Relaxed structures: I-4 ZnIn2Se4(100) on Fd-3m Si(100)

2 cells of ZnIn2Se4(100) on 9 of Si(100), with [001] along [011]; the film is strained by +1.0% and −0.2% in the plane and −0.3% along its normal. The learned potential PET-MAD placed the film on the substrate, for up to three pairs of terminations. DFT then relaxed up to 6 Å on each side of the interface, with the rest of the substrate held and the rest of the film rigid, and the same atoms of each slab alone.

The interface (18 H, 32 In, 64 Se, 153 Si and 16 Zn atoms), relaxed in r2SCAN+rVV10:
283
Lattice="11.5209 0 0 0 11.5209 0 0 0 60.48" pbc="T T F"
H 1.923 1.66 6.727
H 5.763 1.66 6.727
H 9.603 1.66 6.727
H 1.923 5.5 6.727
H 5.763 5.5 6.727
H 9.603 5.5 6.727
H 1.923 9.34 6.727
H 5.763 9.34 6.727
H 9.603 9.34 6.727
H 1.915 3.691 7.877
H 5.755 3.691 7.877
H 9.595 3.691 7.877
H 1.915 7.531 7.877
H 5.755 7.531 7.877
H 9.595 7.531 7.877
H 1.915 11.371 7.877
H 5.755 11.371 7.877
H 9.595 11.371 7.877
Si 1.92 2.223 8.101
Si 5.76 2.223 8.101
Si 9.6 2.223 8.101
Si 1.92 6.063 8.101
Si 5.76 6.063 8.101
Si 9.6 6.063 8.101
Si 1.92 9.904 8.101
Si 5.76 9.904 8.101
Si 9.6 9.904 8.101
Si 3.839 1.896 9.392
Si 7.679 1.896 9.392
Si 11.52 1.896 9.392
Si 3.839 5.736 9.392
Si 7.679 5.736 9.392
Si 11.52 5.736 9.392
Si 3.839 9.576 9.392
Si 7.679 9.576 9.392
Si 11.52 9.576 9.392
Si 0 3.818 10.749
Si 3.841 3.818 10.749
Si 7.681 3.818 10.749
Si 0 7.658 10.749
Si 3.841 7.658 10.749
Si 7.681 7.658 10.749
Si 0 11.498 10.749
Si 3.841 11.498 10.749
Si 7.681 11.498 10.749
Si 1.92 0.002 12.105
Si 5.76 0.002 12.105
Si 9.6 0.002 12.105
Si 1.92 3.842 12.105
Si 5.76 3.842 12.105
Si 9.6 3.842 12.105
Si 1.92 7.683 12.105
Si 5.76 7.683 12.105
Si 9.6 7.683 12.105
Si 1.92 1.92 13.459
Si 5.76 1.92 13.459
Si 9.601 1.92 13.459
Si 1.92 5.76 13.459
Si 5.76 5.76 13.459
Si 9.601 5.76 13.459
Si 1.92 9.601 13.459
Si 5.76 9.601 13.459
Si 9.601 9.601 13.459
Si 0 1.92 14.817
Si 3.84 1.92 14.817
Si 7.681 1.92 14.817
Si 0 5.76 14.817
Si 3.84 5.76 14.817
Si 7.681 5.76 14.817
Si 0 9.601 14.817
Si 3.84 9.601 14.817
Si 7.681 9.601 14.817
Si 0 0 16.175
Si 3.84 0 16.175
Si 7.681 0 16.175
Si 0 3.84 16.175
Si 3.84 3.84 16.175
Si 7.681 3.84 16.175
Si 0 7.681 16.175
Si 3.84 7.681 16.175
Si 7.681 7.681 16.175
Si 1.92 0 17.533
Si 5.76 0 17.533
Si 9.601 0 17.533
Si 1.92 3.84 17.533
Si 5.76 3.84 17.533
Si 9.601 3.84 17.533
Si 1.92 7.681 17.533
Si 5.76 7.681 17.533
Si 9.601 7.681 17.533
Si 1.92 1.92 18.89
Si 5.76 1.92 18.89
Si 9.601 1.92 18.89
Si 1.92 5.76 18.89
Si 5.76 5.76 18.89
Si 9.601 5.76 18.89
Si 1.92 9.601 18.89
Si 5.76 9.601 18.89
Si 9.601 9.601 18.89
Si 0 1.92 20.248
Si 3.84 1.92 20.248
Si 7.681 1.92 20.248
Si 0 5.76 20.248
Si 3.84 5.76 20.248
Si 7.681 5.76 20.248
Si 0 9.601 20.248
Si 3.84 9.601 20.248
Si 7.681 9.601 20.248
Si 0 0 21.606
Si 3.84 0 21.606
Si 7.681 0 21.606
Si 0 3.84 21.606
Si 3.84 3.84 21.606
Si 7.681 3.84 21.606
Si 0 7.681 21.606
Si 3.84 7.681 21.606
Si 7.681 7.681 21.606
Si 1.92 0 22.964
Si 5.76 0 22.964
Si 9.601 0 22.964
Si 1.92 3.84 22.964
Si 5.76 3.84 22.964
Si 9.601 3.84 22.964
Si 1.92 7.681 22.964
Si 5.76 7.681 22.964
Si 9.601 7.681 22.964
Si 1.92 1.92 24.321
Si 5.76 1.92 24.321
Si 9.601 1.92 24.321
Si 1.92 5.76 24.321
Si 5.76 5.76 24.321
Si 9.601 5.76 24.321
Si 1.92 9.601 24.321
Si 5.76 9.601 24.321
Si 9.601 9.601 24.321
Si 0 1.919 25.64
Si 11.515 5.702 25.596
Si 0.004 9.657 25.593
Si 3.823 1.856 25.723
Si 7.696 1.978 25.721
Si 7.68 5.714 25.732
Si 3.821 5.799 25.712
Si 3.842 9.645 25.733
Si 7.697 9.561 25.708
Si 0.008 7.68 26.762
Si 0.177 0.011 26.969
Si 7.828 0.011 26.989
Si 3.679 3.824 26.988
Si 11.37 3.826 26.979
Si 7.688 7.621 27.108
Si 3.827 7.739 27.111
Si 7.628 3.855 27.237
Si 3.865 11.501 27.241
Si 9.768 7.588 28.245
Si 9.807 0.025 28.286
Si 1.723 3.776 28.322
Si 1.751 7.802 28.258
Si 5.495 3.856 28.415
Si 6 11.505 28.405
Si 5.761 7.674 28.523
Si 9.63 3.825 28.627
Si 1.871 11.518 28.65
Si 1.303 5.817 29.371
Si 10.298 9.545 29.379
Si 10.372 1.808 29.73
Si 5.736 1.912 29.729
Si 1.253 2.015 29.844
Si 5.214 5.765 29.807
Si 10.374 5.855 29.761
Si 6.286 9.599 29.789
Si 1.214 9.484 29.868
Se 8.426 9.451 30.844
Se 3.101 6.011 30.883
Se 4.159 0.835 30.993
Se 7.334 3.024 30.959
Zn 2.248 8.371 31.828
Zn 2.387 2.267 31.982
In 9.325 7.006 31.983
In 9.148 1.431 32.053
In 5.628 10.478 32.145
In 5.832 4.864 32.169
Se 1.25 0.448 33.334
Se 1.179 6.33 33.315
Se 10.195 9.163 33.448
Se 4.1 3.344 33.475
Se 10.131 3.496 33.466
Se 4.036 8.912 33.466
Se 7.299 0.38 33.626
Se 7.365 6.352 33.633
In 2.71 4.933 34.947
In 11.474 1.932 35.011
Zn 8.641 4.733 34.996
Zn 8.668 10.415 34.969
In 2.755 10.611 34.977
In 11.469 7.692 35.07
Se 7.076 3.271 36.194
Se 7.075 9.011 36.212
Se 4.352 0.665 36.296
Se 4.342 6.443 36.317
Se 10.11 0.299 36.488
Se 10.11 6.059 36.488
Se 1.326 3.41 36.607
Se 1.326 9.171 36.607
Zn 2.848 1.917 37.844
In 8.594 1.915 37.845
In 5.719 4.796 37.823
Zn 2.848 7.677 37.844
In 8.594 7.675 37.845
In 5.719 10.556 37.823
Se 1.338 0.401 39.059
Se 1.338 6.162 39.059
Se 10.104 3.556 39.181
Se 10.104 9.316 39.181
Se 4.35 3.179 39.333
Se 4.35 8.939 39.333
Se 7.087 0.53 39.452
Se 7.087 6.29 39.452
In 11.479 1.915 40.668
In 2.833 4.795 40.69
Zn 8.608 4.797 40.688
In 11.479 7.676 40.668
In 2.833 10.556 40.69
Zn 8.608 10.557 40.688
Se 7.098 3.281 41.904
Se 7.098 9.042 41.904
Se 4.344 0.675 42.026
Se 4.344 6.436 42.026
Se 10.11 0.299 42.178
Se 10.11 6.059 42.178
Se 1.326 3.41 42.297
Se 1.326 9.171 42.297
Zn 2.848 1.917 43.533
In 8.594 1.915 43.535
In 5.719 4.796 43.513
Zn 2.848 7.677 43.533
In 8.594 7.675 43.535
In 5.719 10.556 43.513
Se 1.338 0.401 44.749
Se 1.338 6.162 44.749
Se 10.104 3.556 44.871
Se 10.104 9.316 44.871
Se 4.35 3.179 45.023
Se 4.35 8.939 45.023
Se 7.087 0.53 45.141
Se 7.087 6.29 45.141
In 11.479 1.915 46.358
In 2.833 4.795 46.38
Zn 8.608 4.797 46.378
In 11.479 7.676 46.358
In 2.833 10.556 46.38
Zn 8.608 10.557 46.378
Se 7.098 3.281 47.594
Se 7.098 9.042 47.594
Se 4.344 0.675 47.716
Se 4.344 6.436 47.716
Se 10.11 0.299 47.868
Se 10.11 6.059 47.868
Se 1.326 3.41 47.986
Se 1.326 9.171 47.986
Zn 2.867 1.902 49.209
In 8.598 1.936 49.222
In 5.734 4.814 49.201
Zn 2.867 7.662 49.209
In 8.598 7.697 49.222
In 5.734 10.574 49.201
Se 1.25 0.576 50.482
Se 1.25 6.336 50.482
Se 10.177 3.457 50.589
Se 10.177 9.217 50.589
Se 4.365 3.185 50.725
Se 4.365 8.945 50.725
Se 7.093 0.54 50.848
Se 7.093 6.3 50.848
In 2.345 4.437 51.729
In 2.345 10.197 51.729
Zn 9.01 5.143 51.812
Zn 9.01 10.903 51.812
In 11.36 1.896 52.407
In 11.36 7.657 52.407
Se 9.878 0.362 53.717
Se 9.878 6.122 53.717
Se 1.511 3.296 53.767
Se 1.511 9.057 53.767

The strained slab of I-4 ZnIn2Se4(100) alone (32 In, 64 Se and 16 Zn atoms), relaxed in r2SCAN+rVV10:
112
Lattice="11.5209 0 0 0 11.5209 0 0 0 38.4" pbc="T T F"
Se 7.25 3.411 7.538
Se 7.25 9.171 7.538
Se 4.101 0.594 7.582
Se 4.101 6.354 7.582
In 5.586 4.82 8.875
In 5.586 10.581 8.875
Zn 3.273 1.581 9.503
Zn 3.273 7.342 9.503
In 8.075 2.27 9.578
In 8.075 8.031 9.578
Se 1.334 0.416 10.439
Se 1.334 6.177 10.439
Se 10.114 3.529 10.556
Se 10.114 9.289 10.556
Se 4.427 3.273 10.73
Se 4.427 9.034 10.73
Se 7 0.363 10.822
Se 7 6.123 10.822
In 11.486 1.905 12.073
In 2.82 4.78 12.082
Zn 8.638 4.812 12.092
In 11.486 7.665 12.073
In 2.82 10.541 12.082
Zn 8.638 10.572 12.092
Se 7.107 3.284 13.307
Se 7.107 9.045 13.307
Se 4.333 0.666 13.431
Se 4.333 6.426 13.431
Se 10.109 0.298 13.581
Se 10.109 6.059 13.581
Se 1.325 3.41 13.7
Se 1.325 9.17 13.7
Zn 2.846 1.917 14.936
In 8.592 1.915 14.938
In 5.717 4.795 14.916
Zn 2.846 7.677 14.936
In 8.592 7.675 14.938
In 5.717 10.556 14.916
Se 1.336 0.401 16.152
Se 1.336 6.161 16.152
Se 10.103 3.555 16.274
Se 10.103 9.316 16.274
Se 4.348 3.179 16.426
Se 4.348 8.939 16.426
Se 7.085 0.53 16.544
Se 7.085 6.29 16.544
In 11.478 1.915 17.761
In 2.832 4.795 17.783
Zn 8.607 4.797 17.781
In 11.478 7.676 17.761
In 2.832 10.555 17.783
Zn 8.607 10.557 17.781
Se 7.097 3.281 18.997
Se 7.097 9.041 18.997
Se 4.342 0.675 19.119
Se 4.342 6.436 19.119
Se 10.109 0.298 19.271
Se 10.109 6.059 19.271
Se 1.325 3.41 19.389
Se 1.325 9.17 19.389
Zn 2.846 1.917 20.626
In 8.592 1.915 20.628
In 5.717 4.795 20.605
Zn 2.846 7.677 20.626
In 8.592 7.675 20.628
In 5.717 10.556 20.605
Se 1.336 0.401 21.842
Se 1.336 6.161 21.842
Se 10.103 3.555 21.964
Se 10.103 9.316 21.964
Se 4.348 3.179 22.116
Se 4.348 8.939 22.116
Se 7.085 0.53 22.234
Se 7.085 6.29 22.234
In 11.478 1.915 23.45
In 2.832 4.795 23.473
Zn 8.607 4.797 23.471
In 11.478 7.676 23.45
In 2.832 10.555 23.473
Zn 8.607 10.557 23.471
Se 7.097 3.281 24.687
Se 7.097 9.041 24.687
Se 4.342 0.675 24.808
Se 4.342 6.436 24.808
Se 10.109 0.298 24.961
Se 10.109 6.059 24.961
Se 1.325 3.41 25.079
Se 1.325 9.17 25.079
Zn 2.865 1.901 26.302
In 8.597 1.936 26.315
In 5.733 4.813 26.294
Zn 2.865 7.662 26.302
In 8.597 7.697 26.315
In 5.733 10.574 26.294
Se 1.248 0.575 27.575
Se 1.248 6.336 27.575
Se 10.175 3.457 27.682
Se 10.175 9.217 27.682
Se 4.363 3.185 27.818
Se 4.363 8.945 27.818
Se 7.092 0.54 27.941
Se 7.092 6.3 27.941
In 2.344 4.437 28.822
In 2.344 10.197 28.822
Zn 9.008 5.143 28.905
Zn 9.008 10.903 28.905
In 11.359 1.896 29.5
In 11.359 7.656 29.5
Se 9.876 0.361 30.81
Se 9.876 6.122 30.81
Se 1.509 3.296 30.86
Se 1.509 9.057 30.86
